Relaxed crystal structures

K2Ba2GaGe2 (R-3m), relaxed in r2SCAN:
{"group": "R-3m", "cell": {"a": 5.847, "c": 26.7}, "sites": [["K", "6c", 0, 0, 0.3787], ["Ba", "6c", 0, 0, 0.2117], ["Ga", "3a", 0, 0, 0], ["Ge", "6c", 0, 0, 0.0886]]}

K2Ba2GaGe2 (Cmcm), relaxed in r2SCAN:
{"group": "Cmcm", "cell": {"a": 4.967, "b": 55.79, "c": 4.325}, "sites": [["Ge", "4c", 0, 0.0122, 0.25], ["Ga", "4c", 0, 0.0573, 0.25], ["Ge", "4c", 0, 0.9189, 0.25], ["Ba", "4c", 0, 0.4668, 0.25], ["Ba", "4c", 0, 0.6006, 0.25], ["K", "4c", 0, 0.8409, 0.25], ["K", "4c", 0, 0.7192, 0.25]]}

K2Ba2GaGe2 (C2/m), relaxed in r2SCAN:
{"group": "C2/m", "cell": {"a": 20.311, "b": 4.982, "c": 13.695, "beta": 130.19}, "sites": [["Ga", "4i", 0.0742, 0, 0.0296], ["Ge", "4i", 0.0888, 0, 0.8621], ["Ge", "4i", 0.2066, 0, 0.2607], ["Ba", "4i", 0.4383, 0, 0.7942], ["Ba", "4i", 0.7165, 0, 0.0896], ["K", "4i", 0.589, 0, 0.6913], ["K", "4i", 0.8278, 0, 0.4847]]}

K2Ba2GaGe2 (Cmcm), relaxed in r2SCAN:
{"group": "Cmcm", "cell": {"a": 5.121, "b": 48.801, "c": 4.313}, "sites": [["Ge", "4c", 0, 0.0159, 0.25], ["Ba", "4c", 0, 0.4663, 0.25], ["Ba", "4c", 0, 0.0922, 0.25], ["Ga", "4c", 0, 0.388, 0.25], ["Ge", "4c", 0, 0.6405, 0.25], ["K", "4c", 0, 0.8367, 0.25], ["K", "4c", 0, 0.7153, 0.25]]}

Ba2GaGe2 (Cmcm), relaxed in r2SCAN:
{"group": "Cmcm", "cell": {"a": 5.074, "b": 27.396, "c": 4.301}, "sites": [["Ge", "4c", 0, 0.0247, 0.25], ["Ga", "4c", 0, 0.1162, 0.25], ["Ge", "4c", 0, 0.8346, 0.25], ["Ba", "4c", 0, 0.4325, 0.25], ["Ba", "4c", 0, 0.7023, 0.25]]}

BaGaGe (P3m1), relaxed in r2SCAN:
{"group": "P3m1", "cell": {"a": 4.318, "c": 5.175}, "sites": [["Ba", "1a", 0, 0, 0], ["Ga", "1b", "1/3", "2/3", 0.5401], ["Ge", "1c", "2/3", "1/3", 0.4659]]}

K2Ba2GaGe2 (Pm), relaxed in r2SCAN:
{"group": "Pm", "cell": {"a": 5.001, "b": 4.335, "c": 27.496, "beta": 95.2}, "sites": [["Ge", "1b", 0.081, 0.5, 0.162], ["Ga", "1a", 0.06, 0, 0.1124], ["Ge", "1a", 0.0345, 0, 0.0204], ["Ga", "1b", 0.9563, 0.5, 0.9749], ["Ge", "1b", 0.9374, 0.5, 0.8831], ["Ge", "1a", 0.9152, 0, 0.8302], ["Ba", "1b", 0.5385, 0.5, 0.0674], ["Ba", "1a", 0.4576, 0, 0.9245], ["Ba", "1a", 0.6014, 0, 0.2004], ["Ba", "1b", 0.3991, 0.5, 0.7968], ["K", "1b", 0.1585, 0.5, 0.3145], ["K", "1a", 0.8407, 0, 0.6825], ["K", "1a", 0.7184, 0, 0.4355], ["K", "1b", 0.2808, 0.5, 0.5615]]}

K2Ba2GaGe2 (Pm), relaxed in r2SCAN:
{"group": "Pm", "cell": {"a": 5.082, "b": 4.35, "c": 135.533, "beta": 91.07}, "sites": [["Ba", "1a", 0.5, 0, 0], ["Ba", "1b", 0.5158, 0.5, 0.0265], ["Ba", "1a", 0.5252, 0, 0.0544], ["Ba", "1b", 0.5387, 0.5, 0.0823], ["Ba", "1a", 0.5575, 0, 0.1099], ["Ba", "1b", 0.566, 0.5, 0.1376], ["Ba", "1a", 0.5855, 0, 0.1653], ["Ba", "1b", 0.5908, 0.5, 0.1931], ["Ba", "1a", 0.6207, 0, 0.2209], ["Ba", "1b", 0.6197, 0.5, 0.2486], ["Ba", "1a", 0.6382, 0, 0.2772], ["Ba", "1b", 0.6519, 0.5, 0.3027], ["Ba", "1a", 0.1615, 0, 0.3227], ["Ba", "1b", 0.1736, 0.5, 0.3469], ["Ba", "1a", 0.6837, 0, 0.3672], ["Ba", "1b", 0.6957, 0.5, 0.3914], ["Ba", "1a", 0.2058, 0, 0.4116], ["Ba", "1b", 0.218, 0.5, 0.4358], ["Ba", "1a", 0.728, 0, 0.456], ["Ba", "1b", 0.7402, 0.5, 0.4803], ["Ge", "1b", 0, 0.5, 0.0075], ["Ge", "1a", 0.0376, 0, 0.0361], ["Ge", "1b", 0.066, 0.5, 0.0638], ["Ge", "1a", 0.0643, 0, 0.0914], ["Ge", "1b", 0.094, 0.5, 0.1192], ["Ge", "1a", 0.0985, 0, 0.1468], ["Ge", "1b", 0.1207, 0.5, 0.1745], ["Ge", "1a", 0.0739, 0, 0.2023], ["Ge", "1b", 0.1362, 0.5, 0.2301], ["Ge", "1a", 0.1606, 0, 0.2579], ["Ge", "1b", 0.1485, 0.5, 0.2855], ["Ge", "1a", 0.1447, 0, 0.2962], ["Ge", "1b", 0.6648, 0.5, 0.3292], ["Ge", "1a", 0.6706, 0, 0.3405], ["Ge", "1b", 0.1869, 0.5, 0.3736], ["Ge", "1a", 0.1925, 0, 0.3849], ["Ge", "1b", 0.709, 0.5, 0.418], ["Ge", "1a", 0.7147, 0, 0.4293], ["Ge", "1b", 0.2312, 0.5, 0.4623], ["Ge", "1a", 0.2369, 0, 0.4737], ["Ga", "1a", 0.0135, 0, 0.0176], ["Ga", "1b", 0.9869, 0.5, 0.0453], ["Ga", "1a", -0.0083, 0, 0.0729], ["Ga", "1b", 0.0298, 0.5, 0.1008], ["Ga", "1a", 0.0171, 0, 0.1283], ["Ga", "1b", 0.0512, 0.5, 0.1561], ["Ga", "1a", 0.0546, 0, 0.1837], ["Ga", "1b", 0.1527, 0.5, 0.2116], ["Ga", "1a", 0.0717, 0, 0.2394], ["Ga", "1b", 0.0984, 0.5, 0.267], ["K", "1a", 0.2514, 0, 0.5027], ["K", "1b", 0.7633, 0.5, 0.5266], ["K", "1a", 0.2759, 0, 0.5518], ["K", "1b", 0.7885, 0.5, 0.5769], ["K", "1a", 0.3011, 0, 0.602], ["K", "1b", 0.8136, 0.5, 0.6271], ["K", "1a", 0.3262, 0, 0.6523], ["K", "1b", 0.8388, 0.5, 0.6773], ["K", "1a", 0.3513, 0, 0.7025], ["K", "1b", 0.8639, 0.5, 0.7276], ["K", "1a", 0.3765, 0, 0.7527], ["K", "1b", 0.889, 0.5, 0.7778], ["K", "1a", 0.4016, 0, 0.8029], ["K", "1b", 0.9141, 0.5, 0.828], ["K", "1a", 0.4267, 0, 0.8531], ["K", "1b", 0.9392, 0.5, 0.8782], ["K", "1a", 0.4517, 0, 0.9033], ["K", "1b", 0.9643, 0.5, 0.9285], ["K", "1a", 0.4768, 0, 0.9536], ["K", "1b", 0.9886, 0.5, 0.9775]]}

K2Ba2GaGe2 (P-3m1), relaxed in r2SCAN:
{"group": "P-3m1", "cell": {"a": 4.35, "c": 36.014}, "sites": [["Ge", "2d", "1/3", "2/3", 0.0122], ["Ba", "2c", 0, 0, 0.0733], ["Ga", "2d", "1/3", "2/3", 0.1367], ["Ge", "2d", "2/3", "1/3", 0.1546], ["Ba", "2c", 0, 0, 0.2132], ["K", "2d", "2/3", "1/3", 0.3306], ["K", "2d", "1/3", "2/3", 0.4438]]}

Na2Ba2GaGe2 (C2/m), relaxed in r2SCAN:
{"group": "C2/m", "cell": {"a": 19.806, "b": 5.044, "c": 13.261, "beta": 139.47}, "sites": [["Ga", "4i", 0.0807, 0, 0.038], ["Ge", "4i", 0.0734, 0, 0.842], ["Ge", "4i", 0.2596, 0, 0.3234], ["Ba", "4i", 0.391, 0, 0.7239], ["Ba", "4i", 0.7299, 0, 0.1054], ["Na", "4i", 0.557, 0, 0.678], ["Na", "4i", 0.8835, 0, 0.5012]]}

K2Ba2GaGe2 (Pmmn), relaxed in r2SCAN:
{"group": "Pmmn", "origin": 2, "cell": {"a": 4.342, "b": 5.11, "c": 51.229}, "sites": [["K", "2a", 0.25, 0.25, 0.033], ["K", "2a", 0.25, 0.25, 0.1655], ["K", "2a", 0.25, 0.25, 0.7848], ["K", "2a", 0.25, 0.25, 0.9005], ["Ba", "2a", 0.25, 0.25, 0.4093], ["Ba", "2a", 0.25, 0.25, 0.6442], ["Ba", "2b", 0.25, 0.75, 0.2852], ["Ba", "2b", 0.25, 0.75, 0.5267], ["Ga", "2b", 0.25, 0.75, 0.6898], ["Ga", "2b", 0.25, 0.75, 0.7387], ["Ge", "2a", 0.25, 0.25, 0.2358], ["Ge", "2a", 0.25, 0.25, 0.3377], ["Ge", "2a", 0.25, 0.25, 0.5735], ["Ge", "2b", 0.25, 0.75, 0.4565]]}
